Relaxed structures: Y4As2Se3

In Y4As2Se3, every Se atom was replaced by S or Te. Each began in the structure of Y4As2Se3, and the atoms and the lattice relaxed within its symmetry.

Y4As2Se3 (P-6m2), relaxed in PBE (CP2K):
{"group": "P-6m2", "cell": {"a": 8.601, "c": 3.93}, "sites": [["As", "1a", 0, 0, 0], ["As", "1e", "2/3", "1/3", 0], ["Se", "3k", 0.1997, 0.3995, 0.5], ["Y", "1c", "1/3", "2/3", 0], ["Y", "3k", 0.3265, 0.1632, 0.5]]}

Y4As2S3 (P-6m2), relaxed in PBEsol (GPAW):
{"group": "P-6m2", "cell": {"a": 8.172, "c": 3.82}, "sites": [["As", "1a", 0, 0, 0], ["As", "1e", "2/3", "1/3", 0], ["S", "3k", 0.2011, 0.4021, 0.5], ["Y", "1c", "1/3", "2/3", 0], ["Y", "3k", 0.3243, 0.1622, 0.5]]}

Y4As2Te3 (P-6m2), unstable to distortion according to a learned potential, relaxed in PBE (CP2K):
{"group": "P-6m2", "cell": {"a": 9.1, "c": 3.986}, "sites": [["As", "1a", 0, 0, 0], ["As", "1e", "2/3", "1/3", 0], ["Te", "3k", 0.194, 0.3879, 0.5], ["Y", "1c", "1/3", "2/3", 0], ["Y", "3k", 0.3505, 0.1752, 0.5]]}

Y4As2Te3 (P-6m2), held on the lattice of Y4As2Se3, relaxed in PBEsol (GPAW):
{"group": "P-6m2", "cell": {"a": 8.463, "c": 3.862}, "sites": [["As", "1a", 0, 0, 0], ["As", "1e", "2/3", "1/3", 0], ["Te", "3k", 0.1917, 0.3834, 0.5], ["Y", "1c", "1/3", "2/3", 0], ["Y", "3k", 0.3699, 0.1849, 0.5]]}

Y4As2Te3 (P-6m2), held on the lattice of Y4As2Se3, relaxed in LDA (VASP):
{"group": "P-6m2", "cell": {"a": 8.406, "c": 3.829}, "sites": [["As", "1a", 0, 0, 0], ["As", "1e", "2/3", "1/3", 0], ["Te", "3k", 0.1908, 0.3817, 0.5], ["Y", "1c", "1/3", "2/3", 0], ["Y", "3k", 0.3734, 0.1867, 0.5]]}
